Relaxed structures from a DFT study of Re on Mo's site beside an adatom of H in free-standing monolayer 2H-MoS2

They can include metastable forms and reference structures, such as a clean host or a free molecule. Learned potentials proposed many of the starting structures, and made any amorphous part.

A slab (HMo35ReS72, charge +2), relaxed in HSE06:
109
Lattice="18.902 0 0 -9.451 16.3696 0 0 0 19" pbc="T T F"
S 0.012 1.806 7.347
S 3.16 1.824 7.33
S 6.305 1.823 7.323
S 9.452 1.822 7.323
S 12.599 1.822 7.333
S 15.74 1.822 7.335
S -1.573 4.535 7.332
S 1.58 4.543 7.328
S 4.732 4.548 7.323
S 7.879 4.549 7.322
S 11.025 4.548 7.323
S 14.173 4.548 7.326
S -3.15 7.271 7.324
S 0.002 7.271 7.324
S 3.154 7.272 7.324
S 6.304 7.274 7.323
S 9.452 7.273 7.323
S 12.601 7.275 7.322
S -4.729 10.005 7.324
S -1.575 10.003 7.323
S 1.579 10.003 7.325
S 4.729 10 7.329
S 7.878 9.999 7.333
S 11.026 9.999 7.327
S -6.31 12.739 7.333
S -3.154 12.735 7.324
S 0.001 12.735 7.324
S 3.157 12.736 7.334
S 6.304 12.724 7.339
S 9.448 12.719 7.334
S -7.881 15.477 7.347
S -4.726 15.466 7.328
S -1.576 15.464 7.324
S 1.574 15.465 7.329
S 4.72 15.467 7.34
S 7.888 15.467 7.403
Re 0.042 0.025 8.902
Mo 3.158 0.006 8.885
Mo 6.301 0.006 8.874
Mo 9.449 0.005 8.874
Mo 12.594 0.003 8.885
Mo 15.71 0.03 8.903
Mo 1.584 2.731 8.885
Mo 4.734 2.733 8.876
Mo 7.878 2.731 8.872
Mo 11.023 2.733 8.876
Mo 14.172 2.739 8.885
Mo 17.332 2.717 8.886
Mo 0.004 5.452 8.876
Mo 3.156 5.453 8.874
Mo 6.305 5.457 8.873
Mo 9.452 5.457 8.872
Mo 12.599 5.458 8.873
Mo 15.75 5.452 8.875
Mo -4.726 8.184 8.871
Mo -1.575 8.182 8.871
Mo 1.577 8.182 8.872
Mo 4.729 8.18 8.874
Mo 7.878 8.179 8.876
Mo 11.027 8.181 8.873
Mo -3.152 10.914 8.871
Mo 0.001 10.913 8.871
Mo 3.153 10.91 8.877
Mo 6.299 10.905 8.885
Mo 9.458 10.903 8.885
Mo 12.597 10.913 8.876
Mo -4.728 13.647 8.876
Mo -1.577 13.644 8.872
Mo 1.574 13.645 8.876
Mo 4.732 13.645 8.888
Mo 7.881 13.59 8.904
Mo 11.018 13.65 8.886
S 7.888 15.468 10.331
S 0.017 1.83 10.435
S 3.171 1.83 10.434
S 6.309 1.823 10.424
S 9.448 1.823 10.424
S 12.588 1.829 10.431
S 15.734 1.848 10.446
S -1.573 4.548 10.425
S 7.879 4.549 10.422
S 1.583 4.555 10.428
S 4.734 4.551 10.425
S 11.023 4.551 10.423
S 14.17 4.561 10.428
S -3.15 7.275 10.42
S 0.001 7.275 10.421
S 3.152 7.273 10.422
S 6.303 7.271 10.424
S 9.454 7.27 10.424
S 12.602 7.275 10.422
S -4.724 10.003 10.42
S -1.576 10.003 10.418
S 1.574 10.001 10.421
S 4.721 9.991 10.427
S 7.878 9.987 10.431
S 11.035 9.991 10.428
S -6.3 12.733 10.425
S -3.15 12.732 10.421
S -0.003 12.732 10.421
S 3.146 12.729 10.427
S 6.286 12.705 10.444
S 9.468 12.701 10.446
S -7.857 15.47 10.434
S -4.714 15.463 10.428
S -1.576 15.463 10.421
S 1.562 15.462 10.427
S 4.696 15.461 10.444
H 8.005 15.537 11.678

A slab (HMo35ReS72, charge +2), relaxed in HSE06:
109
Lattice="18.902 0 0 -9.451 16.3696 0 0 0 19" pbc="T T F"
S 6.302 7.274 7.749
S -0.02 1.815 7.817
S 3.147 1.825 7.761
S 6.301 1.822 7.75
S 9.455 1.822 7.756
S 12.614 1.829 7.787
S 15.748 1.822 7.846
S -1.574 4.515 7.809
S 1.571 4.539 7.774
S 4.726 4.548 7.754
S 7.877 4.549 7.75
S 11.028 4.549 7.763
S 14.176 4.537 7.79
S -3.151 7.261 7.771
S 0 7.262 7.768
S 3.152 7.27 7.756
S 9.451 7.274 7.751
S 12.6 7.27 7.76
S -4.728 10 7.754
S -1.574 9.997 7.756
S 1.578 10 7.753
S 4.73 10.003 7.753
S 7.877 10.001 7.751
S 11.025 10.001 7.751
S -6.308 12.735 7.753
S -3.152 12.733 7.751
S 0.005 12.734 7.754
S 3.158 12.734 7.759
S 6.307 12.735 7.765
S 9.447 12.728 7.758
S -7.901 15.473 7.779
S -4.734 15.465 7.754
S -1.572 15.464 7.753
S 1.592 15.469 7.768
S 4.749 15.47 7.792
S 7.884 15.473 7.798
Mo 3.145 0.003 9.31
Mo 6.298 0.003 9.3
Mo 9.453 0.004 9.306
Mo 12.611 0.005 9.331
Mo 1.585 2.725 9.33
Mo 4.73 2.73 9.304
Mo 7.875 2.731 9.301
Mo 11.017 2.733 9.317
Mo 0.007 5.453 9.333
Mo 3.155 5.453 9.311
Mo 6.302 5.457 9.3
Mo 9.448 5.459 9.304
Mo 12.595 5.462 9.323
Mo 15.748 5.452 9.337
Mo -1.575 8.182 9.312
Mo 1.58 8.182 9.306
Mo 4.729 8.182 9.301
Mo 7.876 8.183 9.299
Mo 11.023 8.185 9.303
Mo 14.172 8.184 9.309
Mo -3.152 10.913 9.3
Mo 0.002 10.912 9.301
Mo 3.155 10.91 9.302
Mo 6.307 10.91 9.305
Mo 9.451 10.908 9.303
Mo 12.597 10.914 9.3
Mo -4.73 13.643 9.3
Mo -1.575 13.643 9.299
Mo 1.58 13.642 9.307
Mo 4.731 13.634 9.319
Mo 7.884 13.637 9.323
Mo 11.021 13.64 9.309
Re 9.448 16.364 9.336
Mo 14.158 2.747 9.366
Mo 17.325 2.721 9.387
Mo 6.32 16.351 9.368
S 6.303 7.274 10.85
S -3.151 12.733 10.847
S -0.001 12.731 10.85
S -1.578 15.461 10.849
S 0.056 1.78 10.884
S 3.175 1.818 10.866
S 6.305 1.82 10.851
S 9.437 1.82 10.857
S 12.557 1.823 10.886
S 4.736 4.549 10.854
S 7.873 4.549 10.851
S -1.566 4.6 10.899
S 1.595 4.551 10.875
S 11.01 4.555 10.864
S 14.156 4.579 10.894
S -3.155 7.29 10.867
S 0.009 7.29 10.864
S 3.158 7.277 10.854
S 9.447 7.277 10.852
S 12.592 7.288 10.861
S -4.728 10.009 10.851
S -1.575 10.008 10.852
S 1.578 10.004 10.851
S 4.729 9.998 10.851
S 7.878 9.995 10.852
S 11.026 10.001 10.852
S -6.3 12.73 10.851
S 3.147 12.72 10.857
S 6.305 12.715 10.865
S 9.459 12.712 10.863
S 4.714 15.425 10.885
S 7.913 15.435 10.886
S -7.876 15.455 10.857
S -4.724 15.459 10.851
S 1.569 15.457 10.862
S 15.583 1.731 11.027
H 16.799 2.448 11.251

A slab (HMo35ReS72, charge +1, net moment 1 μB), relaxed in HSE06:
109
Lattice="18.902 0 0 -9.451 16.3696 0 0 0 19" pbc="T T F"
S 0 1.792 7.448
S 3.152 1.816 7.421
S 6.301 1.817 7.415
S 9.453 1.817 7.415
S 12.605 1.816 7.424
S 15.751 1.807 7.439
S -1.574 4.537 7.416
S 1.575 4.54 7.412
S 4.727 4.541 7.407
S 7.877 4.541 7.404
S 11.029 4.541 7.407
S 14.177 4.542 7.413
S -3.149 7.271 7.407
S -0.001 7.272 7.407
S 3.148 7.27 7.401
S 6.299 7.268 7.394
S 9.455 7.267 7.394
S 12.606 7.27 7.4
S -4.724 10.006 7.406
S -1.576 10.006 7.409
S 1.573 10.005 7.406
S 4.718 9.997 7.394
S 7.876 9.995 7.387
S 11.037 9.994 7.391
S -6.303 12.742 7.417
S -3.153 12.738 7.417
S 0 12.737 7.416
S 3.152 12.741 7.416
S 6.279 12.721 7.377
S 9.482 12.716 7.373
S -4.737 15.466 7.427
S -1.577 15.464 7.42
S 1.582 15.465 7.425
S 4.743 15.474 7.446
S -7.904 15.481 7.457
S 7.893 15.481 7.482
Mo 6.302 5.455 8.95
Mo 9.452 5.455 8.95
Mo 4.726 8.181 8.944
Mo 7.877 8.179 8.938
Mo 11.028 8.18 8.944
Mo 6.298 10.906 8.935
Mo 9.458 10.9 8.933
Mo 7.879 13.585 8.887
Re 0.001 0.021 9.023
Mo 3.144 0.007 8.983
Mo 6.297 0.004 8.969
Mo 9.451 0.003 8.968
Mo 12.605 0.004 8.981
Mo 15.756 0.015 9.022
Mo -1.572 2.731 8.978
Mo 1.583 2.732 8.972
Mo 4.728 2.73 8.964
Mo 7.877 2.729 8.96
Mo 11.026 2.729 8.965
Mo 14.172 2.735 8.974
Mo -3.15 5.454 8.96
Mo 0.001 5.455 8.959
Mo 3.153 5.455 8.954
Mo 12.601 5.457 8.955
Mo -4.726 8.184 8.952
Mo -1.575 8.184 8.955
Mo 1.576 8.183 8.952
Mo -3.152 10.914 8.958
Mo 0 10.913 8.958
Mo 3.152 10.911 8.952
Mo 12.598 10.912 8.952
Mo -4.73 13.644 8.968
Mo -1.577 13.643 8.966
Mo 1.576 13.642 8.967
Mo 4.73 13.645 8.969
Mo 11.021 13.644 8.969
S 0.017 1.842 10.523
S 3.162 1.831 10.526
S 6.305 1.824 10.513
S 9.449 1.823 10.513
S 12.594 1.828 10.523
S 15.738 1.855 10.535
S -1.573 4.559 10.515
S 1.581 4.559 10.51
S 4.731 4.555 10.505
S 7.877 4.552 10.502
S 11.023 4.554 10.505
S 14.171 4.561 10.512
S -3.152 7.278 10.503
S 0.002 7.279 10.503
S 3.155 7.277 10.498
S 6.304 7.277 10.493
S 9.45 7.276 10.492
S 12.598 7.278 10.499
S -4.73 10.001 10.502
S -1.576 10.002 10.505
S 1.578 10.001 10.502
S 4.732 9.998 10.493
S 7.878 9.997 10.48
S 11.022 9.996 10.493
S -6.305 12.724 10.51
S -3.152 12.729 10.512
S -0.001 12.729 10.512
S 3.152 12.723 10.509
S 6.317 12.722 10.487
S 9.435 12.711 10.486
S 4.713 15.447 10.535
S -7.875 15.453 10.528
S -4.724 15.461 10.521
S -1.577 15.462 10.515
S 1.57 15.459 10.519
S 7.899 15.591 10.678
H 17.39 0.225 11.627

A slab (HMo35ReS72, charge -1, net moment 1 μB), relaxed in r2SCAN+rVV10:
109
Lattice="19.0338 0 0 -9.5169 16.4837 0 0 0 19" pbc="T T F"
S 3.185 1.839 7.341
S -0.012 1.87 7.325
S -7.902 15.54 7.326
S 6.36 1.834 7.37
S 9.53 1.835 7.394
S 12.702 1.83 7.417
S 15.858 1.794 7.442
S -1.597 4.576 7.39
S 1.588 4.596 7.358
S 4.767 4.591 7.369
S 7.941 4.585 7.388
S 11.112 4.58 7.405
S 14.279 4.567 7.416
S -3.176 7.323 7.402
S -0.003 7.332 7.385
S 3.175 7.335 7.383
S 6.354 7.337 7.393
S 9.522 7.335 7.404
S 12.689 7.326 7.408
S -4.763 10.072 7.401
S -1.588 10.073 7.393
S 1.591 10.079 7.394
S 4.765 10.086 7.403
S 7.935 10.087 7.416
S 11.094 10.083 7.415
S -6.352 12.813 7.389
S -3.169 12.816 7.385
S 0.007 12.823 7.394
S 3.184 12.828 7.413
S 9.482 12.837 7.442
S -4.743 15.562 7.359
S -1.577 15.567 7.383
S 1.599 15.569 7.404
S 6.367 12.847 7.455
S 4.791 15.575 7.455
S 7.926 15.566 7.471
Re 0.067 0.038 8.775
Mo 3.176 0.001 8.89
Mo 6.343 0.002 8.924
Mo 9.517 0 8.946
Mo -1.575 2.743 8.94
Mo 7.933 2.749 8.936
Mo 1.588 2.752 8.889
Mo 4.763 2.751 8.911
Mo 0.004 5.492 8.93
Mo 3.172 5.493 8.924
Mo 6.347 5.496 8.936
Mo -1.586 8.242 8.947
Mo 1.587 8.241 8.939
Mo 4.758 8.243 8.946
Mo -3.172 10.99 8.947
Mo -0.001 10.989 8.946
Mo -7.928 13.75 8.939
Mo -4.759 13.742 8.93
Mo -1.587 13.738 8.94
Mo 12.684 0.002 8.972
Mo 11.107 2.749 8.959
Mo 14.279 2.743 8.981
Mo -3.167 5.493 8.957
Mo 9.52 5.497 8.952
Mo 12.693 5.495 8.962
Mo -4.757 8.243 8.958
Mo 7.934 8.245 8.958
Mo 11.105 8.246 8.962
Mo -6.344 10.995 8.957
Mo 3.172 10.988 8.957
Mo 6.343 10.985 8.972
Mo 9.515 10.995 8.98
Mo 1.585 13.737 8.957
Mo 4.752 13.734 8.992
Mo 7.92 13.767 9.057
Mo 6.365 16.461 9.057
S 0.012 1.756 10.42
S 3.168 1.83 10.446
S -7.991 15.617 10.421
S 6.337 1.833 10.477
S 9.509 1.834 10.499
S 12.682 1.834 10.526
S 15.884 1.859 10.542
S -1.567 4.571 10.494
S 1.589 4.558 10.471
S 4.755 4.573 10.476
S 7.925 4.576 10.494
S 11.102 4.581 10.511
S 14.281 4.587 10.519
S -3.164 7.327 10.508
S 0.005 7.319 10.491
S 3.169 7.314 10.489
S 6.342 7.319 10.499
S 9.517 7.325 10.511
S 12.692 7.328 10.514
S -4.754 10.081 10.508
S -1.587 10.073 10.5
S 1.581 10.066 10.5
S 4.748 10.06 10.512
S 7.929 10.066 10.526
S 11.113 10.076 10.519
S -6.342 12.842 10.494
S -3.176 12.829 10.492
S -0.009 12.821 10.5
S 3.152 12.81 10.524
S 6.322 12.786 10.546
S 9.551 12.827 10.541
S -4.776 15.581 10.471
S -1.599 15.572 10.49
S 1.57 15.567 10.512
S 4.717 15.567 10.546
S 7.774 15.478 10.837
H 6.815 14.923 11.675

A slab (HMo35ReS72, charge -1, net moment 1 μB), relaxed in r2SCAN+rVV10:
109
Lattice="19.0338 0 0 -9.5169 16.4837 0 0 0 19" pbc="T T F"
S 6.319 12.804 7.335
S 9.55 12.799 7.326
S 3.176 1.832 7.411
S 6.349 1.822 7.405
S 9.522 1.824 7.404
S 12.698 1.823 7.412
S 15.869 1.81 7.442
S -1.582 4.558 7.413
S 1.582 4.58 7.397
S 4.757 4.575 7.399
S 7.932 4.572 7.394
S 11.109 4.571 7.397
S 14.282 4.572 7.403
S -3.17 7.32 7.398
S -0.003 7.321 7.399
S 3.167 7.323 7.39
S 6.341 7.319 7.381
S 9.522 7.319 7.381
S 12.695 7.322 7.389
S -4.757 10.077 7.39
S -1.588 10.073 7.396
S 1.58 10.073 7.39
S 4.746 10.065 7.371
S 7.93 10.063 7.36
S 11.114 10.067 7.372
S -6.353 12.842 7.392
S -3.175 12.823 7.404
S 0 12.821 7.401
S 3.171 12.825 7.391
S -4.763 15.566 7.4
S -1.584 15.564 7.405
S 1.597 15.567 7.41
S 4.778 15.581 7.431
S 7.9 15.589 7.398
S 0 1.778 7.473
S -8.008 15.636 7.477
Mo 7.945 13.707 8.812
Mo 6.346 5.496 8.945
Mo 9.519 5.494 8.945
Mo -4.76 8.244 8.947
Mo 1.586 8.244 8.947
Mo 4.758 8.244 8.936
Mo 7.932 8.24 8.927
Mo 11.105 8.243 8.936
Mo -6.349 10.995 8.938
Mo 3.173 10.986 8.939
Mo 6.341 10.984 8.909
Mo 9.517 10.986 8.911
Mo 4.769 13.726 8.943
Mo 11.071 13.723 8.938
Mo 3.213 0.017 8.975
Mo -1.586 2.749 8.989
Mo 4.768 2.748 8.959
Mo 7.935 2.744 8.955
Mo 11.107 2.744 8.959
Mo 1.623 2.778 8.969
Mo 14.272 2.753 8.969
Mo -3.171 5.493 8.96
Mo 0.003 5.493 8.961
Mo 3.166 5.499 8.952
Mo 12.692 5.497 8.951
Mo -1.587 8.243 8.952
Mo -3.174 10.988 8.951
Mo -0.001 10.987 8.951
Mo -4.765 13.74 8.957
Mo -1.585 13.733 8.959
Mo 1.589 13.73 8.957
Mo -3.172 16.472 8.962
Mo 0.004 16.477 8.961
Mo 3.175 16.481 8.974
Mo 6.374 16.472 9.038
Re 9.349 16.458 9.048
S 0.026 1.841 10.527
S 3.187 1.844 10.526
S 6.353 1.828 10.513
S 9.519 1.83 10.513
S 12.686 1.834 10.524
S 15.844 1.865 10.547
S -1.583 4.589 10.527
S 1.592 4.599 10.526
S 4.764 4.588 10.506
S 7.933 4.583 10.502
S 11.102 4.584 10.505
S 14.272 4.591 10.517
S -3.175 7.332 10.507
S 0.001 7.333 10.506
S 3.178 7.335 10.5
S 6.349 7.334 10.491
S 9.515 7.333 10.491
S 12.685 7.334 10.5
S -4.769 10.078 10.5
S -1.588 10.073 10.507
S 1.591 10.074 10.501
S 4.769 10.081 10.487
S 7.929 10.079 10.467
S 11.092 10.082 10.485
S -6.373 12.827 10.497
S -3.177 12.815 10.51
S 0.002 12.814 10.512
S 3.186 12.81 10.5
S 6.396 12.837 10.451
S 9.473 12.831 10.468
S 4.744 15.539 10.533
S -7.974 15.587 10.493
S -4.751 15.556 10.531
S -1.583 15.561 10.516
S 1.585 15.558 10.519
S 7.902 15.733 10.816
H 17.45 0.366 11.674

A slab (HMo35ReS72, charge -1, net moment 3 μB), relaxed in r2SCAN+rVV10:
109
Lattice="19.0338 0 0 -9.5169 16.4837 0 0 0 19" pbc="T T F"
S 15.83 1.849 7.749
S -0.014 1.927 7.711
S 7.843 15.532 7.713
S 6.331 1.818 7.825
S 9.497 1.831 7.788
S 12.663 1.835 7.763
S -1.597 4.625 7.753
S 1.598 4.576 7.799
S 4.754 4.559 7.815
S 7.918 4.578 7.8
S 11.086 4.588 7.78
S 14.259 4.598 7.763
S -3.175 7.346 7.773
S 0.008 7.335 7.779
S 3.179 7.322 7.796
S 6.346 7.325 7.803
S 9.511 7.337 7.8
S 12.679 7.343 7.788
S -4.753 10.082 7.801
S -1.581 10.077 7.787
S 1.592 10.07 7.785
S 4.766 10.069 7.796
S 7.945 10.086 7.815
S 11.108 10.09 7.825
S -3.172 12.82 7.823
S -0.001 12.814 7.787
S 3.168 12.809 7.779
S 6.353 12.811 7.799
S -1.591 15.558 7.801
S 1.567 15.56 7.773
S 4.713 15.554 7.753
S 3.171 1.776 7.862
S -6.334 12.831 7.861
S 9.564 12.848 7.862
S -4.761 15.552 7.859
S -8.003 15.61 8.082
Re 18.752 0.165 9.23
Mo -1.61 2.797 9.294
Mo 11.091 2.75 9.329
Mo 14.254 2.759 9.308
Mo -3.182 5.514 9.319
Mo -0.004 5.506 9.331
Mo 9.509 5.499 9.347
Mo 12.68 5.502 9.329
Mo -4.754 8.242 9.342
Mo -1.582 8.244 9.335
Mo 1.59 8.243 9.342
Mo 0.009 10.984 9.342
Mo 3.173 10.985 9.342
Mo 1.586 13.731 9.335
Mo 4.747 13.734 9.331
Mo 0.002 16.479 9.342
Mo 3.151 16.481 9.319
Mo 6.29 16.478 9.294
Mo 4.757 2.741 9.388
Mo 7.926 2.747 9.358
Mo 1.571 2.755 9.358
Mo 3.169 5.497 9.357
Mo 6.341 5.494 9.36
Mo 4.758 8.242 9.354
Mo 7.929 8.244 9.36
Mo 11.1 8.245 9.358
Mo -6.316 10.974 9.384
Mo -3.155 10.977 9.359
Mo 6.34 10.99 9.357
Mo 9.521 10.992 9.388
Mo -4.729 13.719 9.414
Mo -1.568 13.727 9.359
Mo 7.918 13.742 9.359
Mo -3.145 16.466 9.384
Mo -7.868 13.662 9.491
Mo -6.248 16.463 9.49
S 15.835 1.846 10.846
S 6.36 1.831 10.928
S 9.523 1.831 10.897
S 12.683 1.835 10.871
S -0.044 1.869 10.874
S -1.605 4.595 10.873
S 1.57 4.589 10.9
S 4.755 4.587 10.922
S 7.931 4.581 10.909
S 11.102 4.579 10.888
S 14.269 4.582 10.871
S -3.168 7.324 10.888
S -0.001 7.327 10.891
S 3.168 7.33 10.907
S 6.341 7.327 10.912
S 9.515 7.323 10.909
S 12.693 7.32 10.897
S -4.728 10.044 10.919
S -1.567 10.06 10.903
S 1.591 10.07 10.899
S 4.753 10.075 10.907
S 7.921 10.07 10.922
S 11.111 10.059 10.929
S -3.124 12.792 10.933
S 0.021 12.81 10.903
S 3.171 12.82 10.891
S 6.327 12.829 10.9
S -1.546 15.556 10.919
S 1.591 15.565 10.888
S 4.736 15.576 10.874
S 7.879 15.586 10.873
S 3.157 1.859 10.955
S -6.264 12.738 10.996
S 9.485 12.817 10.957
S -4.646 15.539 10.997
H -8.792 16.064 11.182
S -7.614 15.384 11.289

A slab (HMo35ReS72, charge -1, net moment 1 μB), relaxed in HSE06:
109
Lattice="18.902 0 0 -9.451 16.3696 0 0 0 19" pbc="T T F"
S 6.261 12.713 7.333
S 9.493 12.712 7.326
S 3.16 1.825 7.418
S 6.309 1.812 7.409
S 9.458 1.813 7.409
S 12.609 1.81 7.419
S -1.571 4.524 7.42
S 1.572 4.547 7.402
S 4.726 4.546 7.401
S 7.879 4.541 7.396
S 11.034 4.54 7.401
S 14.184 4.538 7.41
S -3.147 7.268 7.402
S -0.004 7.268 7.403
S 3.144 7.272 7.39
S 6.297 7.27 7.38
S 9.458 7.269 7.38
S 12.609 7.271 7.39
S -4.723 10.008 7.392
S -1.578 10.003 7.398
S 1.566 10.002 7.391
S 4.709 9.995 7.37
S 7.875 9.995 7.358
S 11.039 9.999 7.372
S -3.154 12.737 7.407
S -0.002 12.733 7.404
S 3.144 12.736 7.394
S -6.308 12.756 7.395
S -4.727 15.462 7.404
S -1.572 15.457 7.41
S 1.584 15.46 7.417
S 4.739 15.475 7.441
S 7.829 15.48 7.403
S 0 1.758 7.49
S 15.759 1.796 7.456
S -7.958 15.538 7.492
Mo 7.886 13.604 8.797
Mo 3.147 5.464 8.947
Mo 6.305 5.461 8.938
Mo 9.455 5.458 8.938
Mo 12.604 5.46 8.947
Mo -4.726 8.188 8.941
Mo -1.576 8.186 8.947
Mo 1.574 8.186 8.941
Mo 4.724 8.187 8.928
Mo 7.877 8.185 8.917
Mo 11.029 8.187 8.928
Mo -6.303 10.921 8.931
Mo -3.152 10.912 8.946
Mo -0.003 10.91 8.946
Mo 3.148 10.909 8.932
Mo 6.294 10.906 8.899
Mo 9.451 10.911 8.901
Mo 4.727 13.63 8.94
Mo 10.999 13.631 8.934
Mo 3.198 0.024 8.974
Mo 12.6 0 8.975
Mo -1.575 2.733 8.992
Mo 4.74 2.733 8.956
Mo 7.883 2.728 8.951
Mo 11.03 2.727 8.957
Mo 14.17 2.733 8.97
Mo 1.62 2.759 8.97
Mo -3.147 5.455 8.958
Mo 0.002 5.455 8.958
Mo -4.732 13.647 8.953
Mo -1.574 13.639 8.955
Mo 1.575 13.634 8.954
Mo -3.146 16.36 8.959
Mo 0.002 16.365 8.958
Mo 6.317 16.359 9.043
Re 9.266 16.332 9.056
S 7.873 10.012 10.448
S 6.353 12.745 10.433
S 9.404 12.743 10.449
S 0.032 1.829 10.518
S 3.173 1.838 10.516
S 6.314 1.819 10.501
S 9.453 1.819 10.502
S 12.595 1.823 10.517
S 15.732 1.857 10.54
S -1.571 4.56 10.52
S 1.585 4.57 10.515
S 4.735 4.561 10.492
S 7.879 4.556 10.488
S 11.025 4.556 10.493
S 14.172 4.562 10.506
S -3.153 7.283 10.494
S 0.002 7.283 10.494
S 3.157 7.286 10.486
S 6.306 7.287 10.474
S 9.449 7.286 10.474
S 12.597 7.286 10.486
S -4.736 10.009 10.485
S -1.578 10.003 10.494
S 1.579 10.003 10.487
S 4.736 10.011 10.47
S 11.015 10.014 10.468
S -6.327 12.738 10.484
S -3.156 12.727 10.497
S 0 12.723 10.5
S 3.159 12.717 10.488
S 1.57 15.449 10.509
S 4.699 15.424 10.526
S -7.916 15.48 10.485
S -4.713 15.45 10.523
S -1.572 15.454 10.505
S 7.83 15.632 10.835
H 17.314 0.375 11.674

A slab (HMo35ReS72, charge -2), relaxed in r2SCAN+rVV10:
109
Lattice="19.0338 0 0 -9.5169 16.4837 0 0 0 19" pbc="T T F"
S 4.74 10.064 7.338
S 7.928 10.064 7.325
S 11.113 10.069 7.342
S 6.306 12.796 7.293
S 9.545 12.805 7.292
S 7.877 15.563 7.32
S 3.19 1.84 7.386
S 6.357 1.818 7.378
S 9.526 1.819 7.379
S 12.703 1.816 7.391
S 15.879 1.795 7.427
S -1.58 4.542 7.396
S 1.581 4.589 7.362
S 4.76 4.579 7.372
S 7.935 4.572 7.367
S 11.114 4.567 7.373
S 14.291 4.561 7.384
S -3.17 7.316 7.375
S -0.008 7.317 7.377
S 3.164 7.325 7.361
S 6.341 7.321 7.35
S 9.524 7.319 7.352
S 12.698 7.319 7.364
S -4.761 10.079 7.363
S -1.594 10.072 7.369
S 1.573 10.071 7.36
S -3.183 12.824 7.377
S -0.007 12.818 7.372
S 3.163 12.825 7.36
S -6.364 12.854 7.365
S -4.766 15.567 7.367
S -1.587 15.559 7.376
S 1.59 15.56 7.379
S 4.785 15.589 7.417
S 0.023 1.767 7.468
S -8.049 15.676 7.484
Mo 7.925 13.706 8.768
Mo 3.228 0.029 8.947
Mo 4.78 2.748 8.931
Mo 7.939 2.743 8.927
Mo 11.109 2.739 8.934
Mo 14.276 2.744 8.95
Mo 1.659 2.806 8.946
Mo -3.169 5.49 8.939
Mo 0.005 5.489 8.939
Mo 3.162 5.502 8.924
Mo 6.35 5.5 8.915
Mo 9.521 5.495 8.916
Mo 12.699 5.493 8.927
Mo -4.761 8.246 8.92
Mo -1.591 8.244 8.927
Mo 1.583 8.245 8.919
Mo 4.757 8.247 8.905
Mo 7.931 8.242 8.895
Mo 11.105 8.245 8.906
Mo -3.179 10.989 8.924
Mo -0.008 10.985 8.923
Mo 3.168 10.986 8.907
Mo 6.335 10.982 8.874
Mo 9.512 10.988 8.877
Mo 12.678 11.002 8.909
Mo -4.771 13.747 8.93
Mo -1.59 13.731 8.931
Mo 1.582 13.728 8.928
Mo 4.764 13.719 8.909
Mo 11.056 13.735 8.909
Mo -3.173 16.463 8.934
Mo 0 16.468 8.934
Mo 3.158 16.472 8.949
Mo -1.568 2.738 8.975
Mo 6.419 16.437 9.026
Re 9.234 16.445 9.033
S 7.926 10.083 10.433
S 6.39 12.836 10.417
S 9.46 12.839 10.43
S -8.01 15.62 10.444
S 0.061 1.834 10.496
S 3.204 1.848 10.497
S 6.361 1.825 10.484
S 9.52 1.824 10.485
S 12.688 1.824 10.498
S 15.847 1.857 10.534
S -1.579 4.58 10.508
S 1.596 4.61 10.512
S 4.769 4.591 10.475
S 7.935 4.585 10.472
S 11.104 4.581 10.478
S 14.277 4.584 10.494
S -3.176 7.332 10.483
S 0 7.333 10.479
S 3.178 7.339 10.47
S 6.349 7.337 10.459
S 9.515 7.336 10.46
S 12.684 7.334 10.472
S -4.775 10.083 10.471
S -1.593 10.074 10.48
S 1.588 10.075 10.471
S 4.766 10.083 10.455
S 11.087 10.088 10.453
S -6.386 12.838 10.466
S -3.186 12.816 10.481
S -0.003 12.81 10.484
S 3.182 12.808 10.469
S 1.576 15.549 10.496
S 4.743 15.535 10.5
S -4.753 15.557 10.509
S -1.587 15.556 10.49
S 7.883 15.712 10.881
H 17.449 0.354 11.708
